Relaxed structures from a DFT study of these cases:
- an O vacancy with added 2 H near the interface of amorphous SiO2 on amorphous InGaZnO4 (model 2)
- an O vacancy near the interface of amorphous SiO2 on amorphous InGaZnO4 (model 2)

They can include metastable forms and reference structures, such as a clean host or a free molecule. Learned potentials proposed many of the starting structures, and made any amorphous part.

A periodic cell (Ga20H2In20O149Si35Zn20, charge +2), relaxed in r2SCAN:
246
Lattice="11 0 0 0 11 0 0 0 26.7144" pbc="T T T"
In 8.405 5.809 0.148
In 0.05 8.996 0.077
O 3.521 9.058 0.099
O 7.013 1.428 0.165
Zn 9.027 1.106 0.253
O 7.255 3.955 0.516
Zn 10.7 3.496 0.64
O 6.712 6.958 0.744
O 6.88 9.558 0.904
O 9.795 10.493 0.981
Ga 2.581 10.519 1.113
O 9.739 7.731 1.234
Zn 2.695 7.559 1.26
Zn 6.085 0.314 1.423
O 3.972 6.22 1.672
O 9.521 2.365 1.776
Zn 2.339 2.531 1.769
O 1.474 9.153 1.799
O 4.257 10.988 1.824
O 1.001 4.045 2.026
O 1.627 0.825 2.144
O 9.075 5.284 2.107
In 8.533 9.167 2.271
Zn 10.702 6.503 2.368
Zn 10.571 0.697 2.455
In 7.881 3.393 2.582
In 5.723 6.626 2.599
O 3.588 3.331 2.904
O 1.486 6.809 2.918
O 6.563 1.853 3.203
In 2.844 5.225 3.188
O 7.482 7.596 3.453
Ga 4.522 10.2 3.5
O 8.925 10.78 3.521
O 6.74 5.012 3.633
Ga 1.608 8.552 3.646
O 3.509 8.691 3.704
O 6.344 10.155 3.712
In 0.058 3.593 3.829
Ga 8.483 5.929 3.859
Zn 4.799 2.346 4
O 0.146 1.609 4.229
Zn 1.898 0.799 4.295
Ga 7.337 0.617 4.436
O 9.119 4.026 4.396
O 4.434 6.227 4.41
O 10.071 6.688 4.41
O 3.839 0.595 4.496
O 0.893 9.984 4.606
Zn 10.062 0.072 5.147
O 1.55 4.618 5.06
Zn 6.878 8.639 5.109
Ga 5.712 5.109 5.331
Ga 3.702 7.684 5.458
O 1.773 7.751 5.54
O 8.608 1.336 5.616
O 4.557 3.597 5.566
O 5.019 8.996 5.934
Ga 2.759 3.589 6.126
In 0.23 6.323 6.134
O 6.637 6.71 6.109
O 8.292 9.56 6.081
O 6.162 0.95 6.191
O 2.331 1.778 6.267
In 9.01 3.228 6.418
O 7.018 4.203 6.409
In 4.291 0.056 6.515
Ga 1.069 9.463 6.461
O 10.964 10.957 6.92
O 3.972 6.652 7.026
O 9.529 5.293 7.106
O 2.676 9.862 7.247
Zn 7.845 0.376 7.278
Zn 6.127 2.666 7.27
Ga 7.712 5.778 7.324
Ga 0.867 1.47 7.414
O 10.869 3.01 7.403
O 10.847 8.302 7.434
Zn 5.556 7.738 7.484
Ga 9.026 8.824 7.567
O 2.801 4.098 7.88
O 8.021 2.249 8.123
O 1.05 6.079 8.182
O 8.179 7.388 8.345
Ga 2.955 5.934 8.355
O 4.401 0.616 8.573
Zn 10.968 4.496 8.661
O 8.352 10.115 8.771
Zn 3.315 2.494 8.864
O 5.386 3.052 9.005
O 5.398 8.745 9.037
O 1.638 1.428 9.089
O 7.168 5.232 9.071
Ga 0.641 7.806 9.223
In 3.512 9.709 9.165
O 2.554 7.741 9.536
Ga 8.574 2.7 9.802
O 4.141 5.743 9.808
Ga 8.686 6.174 9.815
Ga 5.628 4.636 9.922
O 0.486 9.569 10.024
Zn 9.821 10.568 9.992
O 9.472 4.382 10.14
O 9.928 1.502 10.173
O 10.307 7.062 10.237
In 7.011 8.959 10.288
In 5.246 1.334 10.424
Ga 0.661 1.991 10.518
O 3.662 2.636 10.844
O 1.013 3.806 10.848
O 3.474 10.604 11.046
O 7.331 2.175 11.099
Ga 3.67 7.087 11.11
O 7.857 7.133 11.177
O 6.083 10.631 11.322
O 8.718 9.753 11.512
Ga 2.715 3.909 11.656
In 1.548 10.124 11.731
O 5.875 4.747 11.761
Zn 10.559 4.694 11.901
O 5.273 7.868 11.854
O 0.883 1.107 12.105
O 2.94 5.692 12.217
In 9.631 7.959 12.236
O 2.683 8.276 12.265
In 7.655 0.43 12.402
Zn 6.899 3.401 12.679
In 4.388 9.661 12.733
In 6.657 6.43 12.763
O 10.732 6.309 12.865
Zn 1.426 7.059 13.123
O 0.275 9.074 13.298
O 2.592 3.42 13.44
O 6.188 1.828 13.486
O 10.331 3.507 13.645
O 8.044 4.758 13.565
O 8.124 7.605 13.837
O 2.423 10.493 13.801
O 8.959 0.767 13.87
In 0.93 2.122 13.884
In 3.446 5.113 14.223
O 5.546 10.471 14.219
O 5.244 6.258 14.424
Si 1.113 9.867 14.475
Si 9.155 4.134 14.596
Si 5.604 0.991 14.753
O 0.151 0.085 15.003
Si 9.512 0.011 15.147
O 2.131 6.513 15.058
O 4.165 1.58 15.247
O 8.939 9.527 15.35
Si 8.115 8.154 15.351
O 8.294 3.066 15.474
O 1.615 2.468 15.747
Si 5.266 7.267 15.72
O 3.979 8.249 15.684
O 9.815 5.066 15.8
O 6.555 8.198 15.814
O 1.391 8.931 15.767
Si 2.463 7.766 16.032
O 6.595 1.147 16.051
Si 3.149 2.453 16.114
O 3.828 4.041 16.156
O 9.189 0.806 16.517
Si 7.974 1.866 16.492
O 8.792 7.292 16.538
O 5.1 6.25 16.985
Si 9.293 5.883 17.09
Si 4.623 4.773 17.415
O 2.434 7.459 17.626
O 3.167 2.027 17.675
O 5.858 3.87 17.855
O 8.153 5.096 17.922
O 7.944 2.423 18.021
O 10.374 6.283 18.278
O 0.744 0.833 18.42
Si 7.34 3.828 18.498
O 3.64 4.883 18.681
Si 2.015 1.847 18.767
Si 2.52 7.944 19.149
O 1.378 3.245 19.288
O 2.939 9.493 19.355
O 9.839 9.818 19.356
Si 10.87 0.123 19.581
Si 10.875 6.559 19.758
O 1.061 7.624 19.808
O 2.873 1.133 19.962
O 3.592 7.114 20.025
O 7.306 3.884 20.115
Si 3.797 5.514 20.161
O 9.948 1.222 20.363
Si 2.559 10.637 20.444
O 0.124 5.2 20.58
O 0.965 10.538 20.646
Si 1.28 4.025 20.7
Si 9.223 9.206 20.737
O 5.254 5.357 20.788
O 9.707 7.525 20.759
O 2.656 4.804 21.054
Si 6.472 4.475 21.366
H 5.452 9.093 21.515
H 9.48 7.208 21.697
Si 9.414 0.788 21.827
O 1.012 2.9 21.819
O 3.357 10.407 21.818
O 7.782 0.599 21.873
O 9.845 10.155 21.948
O 5.779 9.769 22.131
O 5.855 3.28 22.249
O 7.399 5.468 22.227
Si 7.51 10.012 22.173
O 9.999 1.715 22.977
Si 4.423 10.614 22.974
O 5.097 1.017 23.242
Si 0.493 2.342 23.241
O 8.807 7.404 23.267
O 9.67 5.023 23.417
Si 8.268 5.836 23.545
Si 5.368 2.595 23.611
O 7.857 9.718 23.708
O 1.358 1.215 24.025
O 3.952 3.177 24.166
O 0.552 3.547 24.278
O 0.965 6.058 24.274
O 3.954 9.851 24.261
Si 8.901 8.632 24.402
Si 10.818 4.944 24.55
O 6.51 2.787 24.738
O 3.289 7.337 24.763
O 10.355 9.087 24.803
O 7.571 5.655 24.937
Si 2.124 6.372 25.375
O 5.635 8.384 25.441
Si 4.044 8.645 25.37
Si 1.205 1.254 25.677
Si 3.485 3.467 25.704
O 2.82 4.934 25.818
O 8.16 8.167 25.76
O 10.238 4.937 26.07
O 10.777 1.825 26.172
O 2.381 2.346 26.249
O 1.559 10.791 26.247
Si 6.406 2.876 26.379
O 4.794 3.151 26.634
O 1.376 7.138 26.577
Si 6.76 8.322 26.581

A periodic cell (Ga20H2In20O149Si35Zn20, charge +2), relaxed in r2SCAN:
246
Lattice="11 0 0 0 11 0 0 0 26.7144" pbc="T T T"
In 8.37 5.794 0.114
In 0.086 9.015 0.116
O 3.548 9.099 0.116
O 7.03 1.429 0.193
Zn 9.042 1.128 0.262
O 7.262 3.952 0.501
Zn 10.698 3.54 0.633
O 6.718 6.968 0.745
O 6.886 9.566 0.96
O 9.816 10.524 0.991
Ga 2.608 10.554 1.118
Zn 2.734 7.597 1.267
O 9.78 7.773 1.28
Zn 6.109 0.332 1.469
O 3.989 6.239 1.681
O 4.273 0.021 1.849
O 9.538 2.395 1.78
Zn 2.344 2.568 1.757
O 1.507 9.187 1.814
O 1.001 4.081 2.022
O 1.643 0.86 2.147
O 9.067 5.304 2.085
In 8.561 9.183 2.291
Zn 10.72 6.497 2.361
Zn 10.586 0.722 2.455
In 7.885 3.405 2.579
In 5.737 6.645 2.609
O 3.587 3.352 2.911
O 1.499 6.829 2.922
O 6.568 1.863 3.21
In 2.853 5.248 3.192
O 7.49 7.606 3.465
Ga 4.526 10.212 3.514
O 8.928 10.803 3.53
O 6.745 5.021 3.632
Ga 1.616 8.566 3.651
O 3.519 8.702 3.72
O 6.345 10.167 3.74
In 0.062 3.606 3.823
Ga 8.492 5.94 3.847
Zn 4.796 2.355 3.999
O 0.152 1.623 4.233
Zn 1.905 0.814 4.294
Ga 7.339 0.628 4.45
O 9.122 4.035 4.388
O 4.439 6.238 4.42
O 10.083 6.684 4.407
O 3.843 0.607 4.511
O 0.899 9.997 4.611
Zn 10.069 0.086 5.149
O 1.552 4.627 5.065
Zn 6.878 8.646 5.12
Ga 5.716 5.114 5.33
Ga 3.704 7.691 5.468
O 1.774 7.76 5.548
O 8.613 1.345 5.626
O 4.56 3.604 5.57
O 5.021 9 5.954
Ga 2.761 3.595 6.127
In 0.235 6.326 6.132
O 6.635 6.715 6.117
O 8.294 9.566 6.088
O 6.165 0.955 6.202
O 2.331 1.785 6.272
In 9.012 3.238 6.415
O 7.021 4.207 6.409
In 4.294 0.057 6.525
Ga 1.068 9.468 6.465
O 10.962 10.96 6.925
O 3.966 6.655 7.035
O 9.528 5.299 7.11
Zn 7.85 0.382 7.285
Zn 6.127 2.672 7.27
Ga 7.711 5.781 7.326
O 2.674 9.866 7.255
Ga 0.867 1.474 7.414
O 10.866 3.011 7.406
O 10.846 8.304 7.439
Zn 5.555 7.735 7.493
Ga 9.026 8.826 7.571
O 2.797 4.098 7.883
O 8.021 2.254 8.124
O 1.045 6.079 8.184
Ga 2.949 5.932 8.359
O 8.177 7.392 8.354
O 4.4 0.606 8.583
Zn 10.963 4.497 8.658
O 8.35 10.115 8.777
Zn 3.312 2.493 8.868
O 5.378 3.047 9.004
O 1.637 1.424 9.089
O 7.159 5.233 9.072
O 5.392 8.732 9.052
Ga 0.635 7.801 9.225
In 3.507 9.7 9.17
O 2.547 7.735 9.545
Ga 8.573 2.695 9.803
O 4.128 5.733 9.816
Ga 8.68 6.169 9.817
Ga 5.618 4.632 9.917
O 0.484 9.563 10.027
Zn 9.822 10.562 9.995
O 9.467 4.378 10.138
O 9.923 1.496 10.181
O 10.302 7.056 10.242
In 7.016 8.951 10.284
In 5.244 1.322 10.425
Ga 0.659 1.98 10.519
O 3.662 2.623 10.85
O 1.013 3.794 10.85
O 7.323 2.16 11.094
Ga 3.659 7.074 11.118
O 3.468 10.589 11.055
O 7.848 7.122 11.181
O 6.081 10.616 11.328
O 8.72 9.741 11.514
Ga 2.713 3.896 11.661
In 1.543 10.105 11.738
O 5.855 4.735 11.758
Zn 10.556 4.681 11.891
O 5.26 7.85 11.866
O 0.879 1.088 12.103
O 2.931 5.677 12.228
In 9.623 7.942 12.24
O 2.672 8.261 12.277
In 7.658 0.419 12.396
Zn 6.867 3.378 12.666
In 4.386 9.646 12.735
In 6.64 6.413 12.762
O 10.721 6.289 12.868
Zn 1.415 7.04 13.127
O 0.263 9.054 13.306
O 2.583 3.403 13.447
O 6.183 1.8 13.486
O 8.023 4.726 13.544
O 10.311 3.463 13.611
O 8.105 7.588 13.836
O 2.409 10.479 13.811
O 8.948 0.748 13.878
In 0.924 2.099 13.881
In 3.433 5.093 14.235
O 5.536 10.444 14.233
O 5.23 6.237 14.435
Si 1.101 9.846 14.483
Si 9.137 4.093 14.559
Si 5.597 0.968 14.755
O 0.137 0.061 15.014
O 2.115 6.489 15.068
O 4.156 1.56 15.236
Si 9.498 10.99 15.153
Si 8.1 8.133 15.349
O 8.916 9.51 15.357
O 8.286 3.041 15.467
O 9.811 5.037 15.737
Si 5.25 7.243 15.735
O 3.962 8.223 15.713
O 1.601 2.438 15.751
O 6.545 8.166 15.831
O 1.377 8.91 15.776
Si 2.442 7.74 16.047
O 6.582 1.133 16.058
Si 3.138 2.418 16.114
O 3.811 4.005 16.174
O 9.177 0.783 16.527
Si 7.965 1.848 16.494
O 8.801 7.267 16.52
Si 9.307 5.845 17.03
O 5.077 6.223 16.997
Si 4.615 4.743 17.424
O 2.388 7.426 17.641
O 3.156 1.947 17.666
O 5.868 3.856 17.845
O 8.175 5.081 17.897
O 7.95 2.414 18.023
O 10.448 6.195 18.168
O 0.753 0.716 18.447
Si 7.349 3.826 18.486
O 3.643 4.832 18.697
Si 2.016 1.769 18.766
Si 2.459 7.91 19.165
O 1.359 3.161 19.269
O 2.88 9.457 19.368
O 9.823 9.753 19.485
Si 10.87 0.049 19.609
Si 10.859 6.496 19.667
O 0.964 7.64 19.798
O 2.861 1.081 19.976
O 7.323 3.921 20.103
O 3.481 7.05 20.052
Si 3.78 5.473 20.177
O 9.991 1.171 20.401
O 0.129 5.154 20.506
Si 2.609 10.588 20.496
O 9.54 7.379 20.573
Si 1.271 3.968 20.669
O 0.976 10.496 20.729
O 5.248 5.364 20.794
Si 9.117 9.094 20.816
O 2.655 4.71 21.053
H 8.959 6.79 21.111
Si 6.51 4.54 21.36
O 7.833 0.516 21.825
O 0.956 2.869 21.801
Si 9.409 0.807 21.856
H 0.017 10.097 21.853
O 3.356 10.382 21.872
O 10.013 10.094 22.026
O 7.498 5.591 22.116
O 5.959 3.369 22.305
O 5.808 9.755 22.265
Si 7.373 10.006 22.31
Si 4.538 10.568 22.948
O 9.98 1.715 23.011
O 5.059 1.075 23.163
Si 0.479 2.373 23.257
O 8.734 7.523 23.314
O 9.698 5.155 23.399
Si 8.278 5.942 23.523
Si 5.38 2.605 23.6
O 8.007 9.878 23.782
O 1.337 1.245 24.031
O 3.983 3.235 24.16
O 0.529 3.604 24.251
O 1.008 6.103 24.286
O 3.985 9.944 24.304
Si 10.832 5.021 24.54
Si 8.931 8.691 24.465
O 6.516 2.739 24.748
O 3.318 7.397 24.781
O 10.414 9.08 24.84
O 7.548 5.666 24.884
Si 2.166 6.418 25.388
Si 4.073 8.718 25.371
O 5.665 8.438 25.462
Si 1.215 1.289 25.689
Si 3.51 3.503 25.697
O 2.858 4.974 25.823
O 8.19 8.214 25.818
O 10.234 4.986 26.055
O 10.785 1.868 26.171
O 2.386 2.394 26.235
O 1.573 10.832 26.261
Si 6.41 2.86 26.38
O 4.804 3.155 26.638
O 1.407 7.159 26.599
Si 6.772 8.352 26.613

A periodic cell (Ga20H2In20O149Si35Zn20, charge +2), relaxed in r2SCAN:
246
Lattice="11 0 0 0 11 0 0 0 26.7144" pbc="T T T"
O 3.531 9.1 0.056
O 7.02 1.422 0.167
In 8.397 5.742 0.151
In 0.107 9.019 0.204
Zn 9.022 1.122 0.255
O 7.227 3.943 0.533
Zn 10.723 3.499 0.644
O 6.822 7.01 0.771
O 6.87 9.587 0.996
O 9.807 10.504 0.971
Ga 2.627 10.55 1.08
Zn 2.758 7.597 1.248
O 9.787 7.762 1.273
Zn 6.126 0.373 1.511
O 4.024 6.252 1.66
O 9.523 2.372 1.77
Zn 2.36 2.55 1.781
O 1.55 9.183 1.823
O 4.283 10.998 1.837
O 1.015 4.057 2.031
O 1.643 0.845 2.094
O 9.094 5.286 2.106
In 8.545 9.172 2.313
Zn 10.587 0.725 2.449
Zn 10.735 6.48 2.374
In 7.894 3.388 2.601
In 5.769 6.643 2.605
O 3.633 3.357 2.876
O 1.526 6.823 2.892
O 6.572 1.835 3.201
In 2.884 5.247 3.18
O 7.517 7.595 3.484
Ga 4.541 10.201 3.508
O 8.946 10.804 3.521
O 6.764 5.013 3.633
Ga 1.646 8.547 3.664
O 3.544 8.687 3.719
In 0.087 3.61 3.849
O 6.362 10.156 3.753
Ga 8.514 5.922 3.871
Zn 4.801 2.349 4.005
O 0.174 1.615 4.206
Zn 1.916 0.799 4.311
O 9.137 4.02 4.396
O 4.462 6.233 4.406
O 10.116 6.665 4.402
O 3.856 0.597 4.505
Ga 7.347 0.62 4.474
O 0.919 9.986 4.606
Zn 10.081 0.08 5.148
O 1.581 4.63 5.055
Zn 6.895 8.637 5.143
Ga 5.728 5.11 5.335
O 1.796 7.748 5.542
Ga 3.728 7.683 5.471
O 8.635 1.35 5.626
O 4.567 3.603 5.558
O 5.038 8.995 5.958
Ga 2.775 3.598 6.133
O 6.647 6.711 6.111
O 8.325 9.568 6.079
O 6.188 0.953 6.197
In 0.244 6.326 6.157
O 2.336 1.789 6.255
In 9.034 3.243 6.438
O 7.031 4.202 6.407
In 4.32 0.048 6.528
Ga 1.086 9.469 6.467
O 10.984 10.967 6.913
O 3.992 6.638 7.026
O 9.537 5.303 7.091
Zn 7.881 0.389 7.3
Zn 6.153 2.669 7.287
Ga 7.726 5.782 7.324
O 2.693 9.864 7.252
Ga 0.883 1.479 7.418
O 10.898 3.028 7.412
O 10.865 8.306 7.433
Zn 5.57 7.726 7.507
Ga 9.042 8.83 7.577
O 2.813 4.102 7.885
O 8.039 2.259 8.131
O 1.062 6.077 8.192
O 8.187 7.392 8.34
Ga 2.968 5.943 8.364
O 4.419 0.618 8.578
Zn 0.036 4.473 8.726
O 8.367 10.118 8.776
Zn 3.334 2.498 8.868
O 5.396 3.055 9.01
O 5.406 8.751 9.044
O 1.662 1.424 9.085
O 7.177 5.235 9.064
Ga 0.652 7.813 9.235
In 3.519 9.716 9.179
O 2.564 7.743 9.534
Ga 8.588 2.697 9.819
O 4.155 5.75 9.811
Ga 8.694 6.174 9.816
Ga 5.64 4.641 9.924
O 0.496 9.576 10.026
Zn 9.821 10.566 10.02
O 9.477 4.383 10.146
O 9.951 1.502 10.155
O 10.308 7.071 10.231
In 7.008 8.951 10.311
In 5.252 1.339 10.442
Ga 0.683 1.982 10.515
O 3.665 2.64 10.845
O 1.021 3.814 10.806
O 7.341 2.163 11.104
Ga 3.679 7.086 11.123
O 3.476 10.607 11.058
O 7.858 7.124 11.177
O 6.081 10.629 11.325
O 8.716 9.748 11.522
Ga 2.717 3.918 11.652
In 1.55 10.119 11.744
O 5.885 4.745 11.756
Zn 10.561 4.68 11.909
O 5.281 7.873 11.858
O 0.892 1.107 12.103
O 2.95 5.692 12.221
In 9.631 7.951 12.248
O 2.687 8.274 12.268
In 7.633 0.415 12.434
Zn 6.909 3.399 12.678
In 6.657 6.423 12.774
In 4.381 9.655 12.755
O 10.746 6.305 12.851
Zn 1.431 7.064 13.152
O 0.281 9.065 13.304
O 2.568 3.427 13.429
O 6.176 1.838 13.485
O 10.323 3.492 13.62
O 8.049 4.755 13.552
O 8.119 7.607 13.829
O 2.422 10.486 13.808
O 8.966 0.767 13.866
In 0.923 2.115 13.889
In 3.432 5.105 14.242
O 5.569 10.481 14.21
O 5.237 6.25 14.423
Si 1.113 9.859 14.489
Si 9.159 4.131 14.585
Si 5.6 1.001 14.757
O 0.148 0.081 15.002
Si 9.507 0.006 15.149
O 2.124 6.513 15.069
O 4.153 1.569 15.242
Si 8.11 8.146 15.349
O 8.928 9.525 15.339
O 8.302 3.066 15.469
O 1.614 2.476 15.741
Si 5.254 7.263 15.721
O 3.97 8.249 15.666
O 9.835 5.067 15.759
O 6.547 8.191 15.802
O 1.386 8.925 15.778
O 6.591 1.164 16.052
Si 3.146 2.447 16.121
Si 2.461 7.763 16.058
O 3.839 4.027 16.156
O 9.183 0.803 16.515
Si 7.976 1.873 16.495
O 8.788 7.273 16.515
O 5.068 6.252 16.985
Si 9.354 5.885 17.07
Si 4.628 4.766 17.422
O 2.454 7.464 17.643
O 3.155 2.016 17.676
O 5.902 3.901 17.826
O 8.225 5.09 17.922
O 7.952 2.425 18.025
O 10.48 6.276 18.18
O 0.72 0.818 18.358
Si 7.375 3.851 18.486
Si 1.98 1.833 18.75
O 3.654 4.813 18.692
Si 2.519 7.904 19.192
O 1.314 3.222 19.251
O 9.729 9.898 19.293
O 2.941 9.453 19.412
Si 10.836 0.106 19.507
Si 10.773 6.62 19.731
O 1.07 7.574 19.834
O 2.818 1.112 19.945
O 3.607 7.043 20.019
O 7.312 3.896 20.109
Si 3.744 5.448 20.18
O 9.969 1.244 20.329
O 0.012 5.201 20.509
O 9.595 7.543 20.473
Si 2.522 10.617 20.46
Si 1.157 4.043 20.639
Si 9.176 9.097 20.63
O 0.909 10.507 20.585
O 5.147 5.176 20.894
O 2.545 4.785 21.026
Si 6.463 4.411 21.383
O 7.76 0.6 21.719
H 7.133 1.357 21.736
Si 9.473 0.73 21.76
O 0.888 2.915 21.778
O 9.77 10.113 21.879
O 3.218 10.492 21.893
O 5.705 9.825 22
Si 7.303 9.857 22.004
O 6.021 3.07 22.215
O 7.313 5.408 22.302
Si 4.483 10.525 22.869
O 9.936 1.655 22.963
Si 0.424 2.35 23.204
O 5.058 0.98 23.285
O 8.637 7.474 23.291
O 9.647 5.116 23.438
Si 8.225 5.891 23.542
Si 5.373 2.533 23.61
O 7.781 9.837 23.572
H 10.866 9.399 23.949
O 1.272 1.207 23.995
O 3.991 3.233 24.127
O 0.482 3.55 24.249
O 4.009 9.775 24.191
O 0.971 6.072 24.3
Si 8.7 8.716 24.303
Si 10.802 4.971 24.544
O 6.513 2.773 24.742
O 10.261 9.184 24.671
O 3.337 7.299 24.806
O 7.569 5.733 24.97
Si 4.091 8.645 25.342
Si 2.141 6.369 25.393
O 5.679 8.38 25.496
Si 1.183 1.256 25.649
Si 3.487 3.459 25.668
O 2.796 4.912 25.839
O 8.215 8.427 25.795
O 10.252 4.943 26.081
O 10.77 1.834 26.177
O 2.388 2.319 26.181
O 1.512 10.772 26.217
Si 6.395 2.86 26.378
O 4.781 3.126 26.617
O 1.39 7.185 26.576
Si 6.802 8.387 26.631

A periodic cell (Ga20H2In20O149Si35Zn20, charge +2), relaxed in r2SCAN:
246
Lattice="11 0 0 0 11 0 0 0 26.7144" pbc="T T T"
In 8.409 5.858 0.148
In 0.062 9.005 0.074
O 3.508 9.082 0.113
O 7.045 1.453 0.194
Zn 9.049 1.13 0.268
O 7.265 3.988 0.51
Zn 10.699 3.545 0.62
O 6.721 7.011 0.751
O 6.838 9.598 0.99
O 9.805 10.508 0.985
Ga 2.584 10.541 1.108
O 9.744 7.741 1.228
Zn 2.703 7.579 1.258
Zn 6.093 0.381 1.475
O 3.981 6.24 1.678
O 4.255 0.02 1.834
O 9.543 2.401 1.788
Zn 2.342 2.556 1.756
O 1.471 9.175 1.802
O 1.008 4.073 2.014
O 1.631 0.851 2.139
O 9.078 5.306 2.107
In 8.542 9.183 2.274
Zn 10.712 6.516 2.363
Zn 10.582 0.712 2.454
In 7.885 3.415 2.576
In 5.733 6.65 2.602
O 3.593 3.349 2.896
O 1.492 6.827 2.922
O 6.564 1.862 3.197
In 2.851 5.243 3.187
O 7.49 7.613 3.466
Ga 4.52 10.219 3.499
O 8.926 10.796 3.526
O 6.744 5.028 3.634
Ga 1.611 8.57 3.646
O 3.511 8.71 3.715
In 0.054 3.603 3.806
O 6.335 10.171 3.759
Ga 8.49 5.947 3.861
Zn 4.794 2.36 4
O 0.151 1.624 4.232
Zn 1.902 0.816 4.295
Ga 7.337 0.63 4.445
O 9.123 4.042 4.397
O 4.439 6.244 4.415
O 10.079 6.704 4.413
O 3.84 0.612 4.505
O 0.897 9.999 4.611
Zn 10.067 0.088 5.147
O 1.548 4.625 5.058
Zn 6.876 8.654 5.122
Ga 5.715 5.123 5.332
Ga 3.703 7.695 5.465
O 1.775 7.765 5.547
O 8.61 1.349 5.619
O 4.557 3.612 5.563
O 5.016 9.002 5.959
Ga 2.759 3.599 6.126
In 0.238 6.33 6.129
O 6.639 6.721 6.12
O 8.29 9.573 6.098
O 6.163 0.965 6.204
O 2.334 1.788 6.275
In 9.014 3.24 6.415
O 7.02 4.213 6.414
In 4.293 0.063 6.521
Ga 1.069 9.473 6.465
O 10.963 10.966 6.925
O 3.97 6.655 7.032
O 9.531 5.305 7.111
Zn 7.851 0.383 7.282
Zn 6.133 2.675 7.275
Ga 7.713 5.787 7.331
O 2.672 9.876 7.26
Ga 0.87 1.478 7.418
O 10.868 3.014 7.409
O 10.85 8.312 7.445
Zn 5.552 7.741 7.495
Ga 9.03 8.831 7.577
O 2.803 4.101 7.883
O 8.029 2.256 8.125
O 1.052 6.085 8.183
Ga 2.956 5.935 8.36
O 8.181 7.397 8.361
O 4.405 0.614 8.582
Zn 10.962 4.507 8.652
O 8.357 10.121 8.785
Zn 3.318 2.499 8.87
O 5.388 3.054 9.01
O 1.642 1.431 9.094
O 7.171 5.237 9.079
O 5.396 8.735 9.058
Ga 0.645 7.809 9.229
In 3.513 9.71 9.173
O 2.556 7.742 9.547
Ga 8.585 2.701 9.803
O 4.138 5.739 9.818
Ga 8.69 6.176 9.824
Ga 5.629 4.638 9.925
O 0.493 9.567 10.042
Zn 9.832 10.569 9.999
O 9.48 4.384 10.141
O 9.934 1.502 10.189
O 10.312 7.062 10.244
In 7.022 8.956 10.29
In 5.252 1.329 10.425
Ga 0.671 1.989 10.527
O 3.671 2.631 10.852
O 1.028 3.8 10.865
O 7.338 2.17 11.097
Ga 3.673 7.086 11.12
O 3.48 10.6 11.06
O 7.864 7.13 11.194
O 6.093 10.626 11.327
O 8.731 9.748 11.523
Ga 2.732 3.909 11.666
O 5.873 4.747 11.766
In 1.556 10.116 11.751
Zn 10.574 4.695 11.895
O 5.278 7.859 11.87
O 0.888 1.098 12.114
O 2.949 5.691 12.232
In 9.643 7.953 12.243
O 2.689 8.274 12.28
In 7.67 0.429 12.398
Zn 6.892 3.392 12.67
In 4.402 9.655 12.74
In 6.661 6.425 12.776
O 10.742 6.304 12.869
Zn 1.433 7.057 13.145
O 0.281 9.063 13.327
O 6.213 1.813 13.491
O 2.611 3.419 13.453
O 10.331 3.487 13.627
O 8.034 4.735 13.57
O 2.426 10.489 13.823
O 8.947 0.735 13.9
In 0.947 2.124 13.883
O 8.139 7.594 13.861
In 3.457 5.116 14.238
O 5.566 10.455 14.229
O 5.257 6.255 14.445
Si 1.121 9.857 14.502
Si 9.162 4.118 14.582
Si 5.623 0.978 14.755
O 0.152 0.07 15.034
O 2.139 6.513 15.073
O 4.179 1.567 15.228
Si 9.516 10.991 15.169
Si 8.126 8.13 15.375
O 8.954 9.505 15.416
O 8.341 3.042 15.492
O 1.631 2.455 15.749
O 9.823 5.08 15.75
O 3.987 8.241 15.714
Si 5.27 7.255 15.75
O 6.569 8.175 15.849
O 1.4 8.925 15.799
O 6.604 1.147 16.062
Si 3.171 2.442 16.101
Si 2.47 7.753 16.067
O 3.857 4.021 16.157
Si 7.985 1.856 16.511
O 9.183 0.766 16.558
O 8.818 7.294 16.578
O 5.091 6.234 17.009
Si 9.351 5.865 17.076
Si 4.634 4.749 17.433
O 3.196 1.995 17.657
O 2.439 7.429 17.652
O 5.896 3.877 17.866
O 8.211 5.076 17.911
O 7.957 2.411 18.042
O 10.484 6.226 18.195
O 0.75 0.796 18.354
H 9.541 9.496 18.399
Si 7.378 3.837 18.506
Si 2.034 1.813 18.734
O 3.641 4.8 18.69
Si 2.512 7.868 19.197
O 1.347 3.18 19.251
O 9.762 9.818 19.29
O 2.949 9.415 19.403
Si 10.916 0.125 19.543
Si 10.8 6.549 19.741
O 1.044 7.57 19.829
O 2.858 1.074 19.925
O 3.576 7.007 20.045
O 7.357 3.905 20.126
Si 3.756 5.413 20.186
O 9.933 1.158 20.318
O 0.06 5.147 20.517
O 9.586 7.45 20.478
Si 2.581 10.584 20.462
O 0.955 10.486 20.593
Si 1.198 3.982 20.655
O 5.18 5.172 20.857
Si 9.098 8.918 20.875
O 2.587 4.713 21.046
Si 6.501 4.442 21.394
O 7.76 0.504 21.726
Si 9.47 0.655 21.777
H 7.14 1.261 21.811
O 0.894 2.842 21.763
O 9.834 10.051 21.82
O 3.317 10.462 21.864
O 6.06 3.116 22.24
O 5.745 9.694 22.236
O 7.327 5.496 22.269
Si 7.327 9.804 22.255
O 9.946 1.593 22.949
Si 4.492 10.525 22.949
O 5.132 0.985 23.237
Si 0.414 2.332 23.212
O 8.568 7.616 23.275
O 9.666 5.286 23.395
Si 8.218 6.004 23.528
Si 5.412 2.542 23.619
O 7.968 9.966 23.726
O 1.313 1.255 24.015
O 4.016 3.201 24.136
O 0.363 3.565 24.196
O 1.026 6.037 24.27
O 3.911 9.891 24.282
Si 8.873 8.76 24.44
Si 10.786 5.027 24.518
O 6.55 2.769 24.748
O 3.321 7.35 24.792
O 10.376 9.082 24.799
O 7.577 5.768 24.947
Si 2.159 6.374 25.382
Si 4.037 8.692 25.373
O 5.635 8.466 25.467
Si 1.205 1.28 25.669
Si 3.523 3.472 25.678
O 2.865 4.936 25.812
O 8.152 8.35 25.818
O 10.232 4.987 26.052
O 10.787 1.862 26.183
O 2.397 2.366 26.205
O 1.553 10.819 26.244
Si 6.433 2.887 26.386
O 4.816 3.14 26.622
O 1.389 7.13 26.581
Si 6.74 8.399 26.621
